Relaxed structures: P4/mmm TaRu(101) on Pm-3m SrMnO3(110)

3 cells of TaRu(101) on 1 of SrMnO3(110), with [1-1-1] along [1-10]; the film is strained by +1.7% and −3.8% in the plane and +1.1% along its normal. The learned potential PET-MAD placed the film on the substrate, for up to three pairs of terminations. DFT then relaxed up to 6 Å on each side of the interface, with the rest of the substrate held and the rest of the film rigid, and the same atoms of each slab alone.

The interface (18 Mn, 54 O, 18 Ru, 18 Sr and 18 Ta atoms), relaxed in r2SCAN+rVV10:
126
Lattice="5.358 0 0 0 7.5774 0 0 0 51.2" pbc="T T F"
O 4.061 3.787 6.842
O 4.062 7.577 6.842
Sr 2.812 1.896 7.808
Sr 2.813 5.684 7.806
O 0.251 1.893 8.008
O 0.25 5.68 8.006
Mn 5.282 0.001 8.083
Mn 5.282 3.79 8.082
O 1.516 3.788 9.128
O 1.517 7.576 9.126
O 4.161 -0.001 9.52
O 4.161 3.789 9.52
Mn 2.702 0 10.669
Sr 0.047 1.895 10.707
O 2.689 1.894 10.669
Mn 2.701 3.789 10.669
Sr 0.048 5.682 10.706
O 2.688 5.683 10.67
O 1.307 0 11.961
O 1.307 3.788 11.962
O 3.979 0.001 12.09
O 3.979 3.789 12.089
Mn 0 0 13.372
O 0 1.894 13.372
Sr 2.679 1.894 13.372
Mn 0 3.789 13.372
O 0 5.683 13.372
Sr 2.679 5.683 13.372
O 1.339 0 14.712
O 4.019 0 14.712
O 1.339 3.789 14.712
O 4.019 3.789 14.712
Mn 2.679 0 16.051
Sr 0 1.894 16.051
O 2.679 1.894 16.051
Mn 2.679 3.789 16.051
Sr 0 5.683 16.051
O 2.679 5.683 16.051
O 1.339 0 17.391
O 4.019 0 17.391
O 1.339 3.789 17.391
O 4.019 3.789 17.391
Mn 0 0 18.73
O 0 1.894 18.73
Sr 2.679 1.894 18.73
Mn 0 3.789 18.73
O 0 5.683 18.73
Sr 2.679 5.683 18.73
O 1.339 0 20.07
O 4.019 0 20.07
O 1.339 3.789 20.07
O 4.019 3.789 20.07
Mn 2.679 0 21.409
Sr 0 1.894 21.409
O 2.679 1.894 21.409
Mn 2.679 3.789 21.409
Sr 0 5.683 21.409
O 2.679 5.683 21.409
O 1.339 0 22.749
O 4.019 0 22.749
O 1.339 3.789 22.749
O 4.019 3.789 22.749
Mn 0 0 24.088
O 0 1.894 24.088
Sr 2.679 1.894 24.088
Mn 0 3.789 24.088
O 0 5.683 24.088
Sr 2.679 5.683 24.088
O 1.365 3.811 25.404
O 3.968 7.534 25.409
O 4.064 3.822 25.461
O 1.274 7.561 25.485
O 2.695 1.888 26.649
Sr 0.009 1.909 26.691
Sr 0.003 5.66 26.723
Mn 2.705 0.044 26.772
Mn 2.686 3.739 26.794
O 2.657 5.696 26.83
O 4.031 0.161 28.056
O 1.363 3.608 28.059
O 3.961 3.662 28.217
O 1.407 0.214 28.332
Sr 2.72 5.696 29.215
O 0.104 5.749 29.363
Sr 2.742 1.909 29.486
Mn 5.355 7.505 29.526
Mn 0.11 3.843 29.557
O 0.089 1.832 30.388
O 1.887 4.017 30.725
O 3.781 7.3 30.699
Ta 0.123 1.859 32.305
Ta 1.938 4.339 32.52
Ta 3.706 6.953 32.513
Ru 4.59 4.362 33.021
Ru 1.047 6.935 33.023
Ru 2.815 1.849 33.073
Ta 1.913 0.597 35.011
Ta 3.726 3.115 35.008
Ta 0.142 5.646 34.985
Ru 4.602 0.586 35.168
Ru 1.032 3.132 35.172
Ru 2.822 5.646 35.164
Ru 2.823 1.858 37.314
Ta 1.932 4.377 37.348
Ru 4.606 4.386 37.316
Ru 1.041 6.901 37.316
Ta 3.723 6.907 37.35
Ta 0.147 1.852 37.356
Ta 1.976 0.56 39.62
Ru 4.655 0.56 39.62
Ru 1.083 3.085 39.62
Ta 3.762 3.085 39.62
Ta 0.19 5.611 39.62
Ru 2.869 5.611 39.62
Ta 0.229 1.798 41.909
Ru 2.912 1.792 41.905
Ta 2.015 4.324 41.909
Ru 4.697 4.318 41.905
Ru 1.125 6.844 41.905
Ta 3.801 6.85 41.909
Ru 4.698 0.529 43.977
Ru 1.126 3.054 43.977
Ru 2.912 5.58 43.977
Ta 2.017 0.54 44.221
Ta 3.803 3.066 44.221
Ta 0.231 5.592 44.221

The slab of Pm-3m SrMnO3(110) alone (18 Mn, 54 O and 18 Sr atoms), relaxed in r2SCAN+rVV10:
90
Lattice="5.358 0 0 0 7.5774 0 0 0 38.4" pbc="T T F"
O 4.061 3.787 7.245
O 4.062 7.577 7.245
Sr 2.812 1.896 8.211
Sr 2.813 5.684 8.209
O 0.251 1.893 8.411
O 0.25 5.68 8.409
Mn 5.282 0.001 8.485
Mn 5.282 3.79 8.485
O 1.516 3.788 9.531
O 1.517 7.576 9.529
O 4.161 -0.001 9.923
O 4.161 3.789 9.923
Mn 2.702 0 11.072
Sr 0.047 1.895 11.109
O 2.689 1.894 11.071
Mn 2.701 3.789 11.071
Sr 0.048 5.682 11.109
O 2.688 5.683 11.073
O 1.307 0 12.364
O 1.307 3.788 12.364
O 3.979 0.001 12.492
O 3.979 3.789 12.492
Mn 0 0 13.775
O 0 1.894 13.775
Sr 2.679 1.894 13.775
Mn 0 3.789 13.775
O 0 5.683 13.775
Sr 2.679 5.683 13.775
O 1.339 0 15.115
O 4.019 0 15.115
O 1.339 3.789 15.115
O 4.019 3.789 15.115
Mn 2.679 0 16.454
Sr 0 1.894 16.454
O 2.679 1.894 16.454
Mn 2.679 3.789 16.454
Sr 0 5.683 16.454
O 2.679 5.683 16.454
O 1.339 0 17.794
O 4.019 0 17.794
O 1.339 3.789 17.794
O 4.019 3.789 17.794
Mn 0 0 19.133
O 0 1.894 19.133
Sr 2.679 1.894 19.133
Mn 0 3.789 19.133
O 0 5.683 19.133
Sr 2.679 5.683 19.133
O 1.339 0 20.473
O 4.019 0 20.473
O 1.339 3.789 20.473
O 4.019 3.789 20.473
Mn 2.679 0 21.812
Sr 0 1.894 21.812
O 2.679 1.894 21.812
Mn 2.679 3.789 21.812
Sr 0 5.683 21.812
O 2.679 5.683 21.812
O 1.339 0 23.152
O 4.019 0 23.152
O 1.339 3.789 23.152
O 4.019 3.789 23.152
Mn 0 0 24.491
O 0 1.894 24.491
Sr 2.679 1.894 24.491
Mn 0 3.789 24.491
O 0 5.683 24.491
Sr 2.679 5.683 24.491
O 3.976 0.001 25.764
O 1.381 3.788 25.766
O 1.295 0 25.891
O 4.063 3.786 25.893
Sr 5.356 1.896 27.133
Sr 0 5.683 27.129
Mn 2.651 0 27.181
O 2.676 1.892 27.187
Mn 2.707 3.79 27.183
O 2.682 5.681 27.18
O 1.184 3.791 28.314
O 4.177 7.573 28.31
O 3.862 3.788 28.642
O 1.494 7.571 28.644
Mn 5.141 0.007 29.791
Mn 0.215 3.798 29.792
O 0.002 1.889 29.9
Sr 2.675 1.894 29.876
Sr 2.682 5.684 29.877
O 5.353 5.679 29.908
O 3.865 0.001 30.93
O 1.484 3.79 30.936

The strained slab of P4/mmm TaRu(101) alone (18 Ru and 18 Ta atoms), relaxed in r2SCAN+rVV10:
36
Lattice="5.358 0 0 0 7.5774 0 0 0 25.6" pbc="T T F"
Ta 0.051 1.877 6.957
Ta 1.837 4.403 6.957
Ta 3.623 6.929 6.957
Ru 2.732 1.875 7.244
Ru 4.518 4.401 7.244
Ru 0.946 6.927 7.244
Ta 1.831 0.621 9.296
Ru 4.509 0.618 9.294
Ru 0.937 3.144 9.294
Ta 3.617 3.147 9.296
Ta 0.045 5.673 9.296
Ru 2.723 5.67 9.294
Ru 2.751 1.869 11.462
Ru 4.537 4.394 11.462
Ru 0.965 6.92 11.462
Ta 0.088 1.853 11.687
Ta 1.874 4.379 11.687
Ta 3.66 6.904 11.687
Ta 2.268 0.315 13.926
Ru 4.947 0.315 13.926
Ru 1.375 2.841 13.926
Ta 4.054 2.841 13.926
Ta 0.482 5.367 13.926
Ru 3.161 5.367 13.926
Ru 3.204 1.548 16.21
Ta 0.521 1.554 16.214
Ta 2.307 4.08 16.214
Ru 4.99 4.074 16.21
Ru 1.418 6.6 16.21
Ta 4.093 6.606 16.214
Ru 4.99 0.284 18.283
Ru 1.418 2.81 18.283
Ru 3.204 5.336 18.283
Ta 2.309 0.296 18.526
Ta 4.095 2.822 18.526
Ta 0.523 5.347 18.526
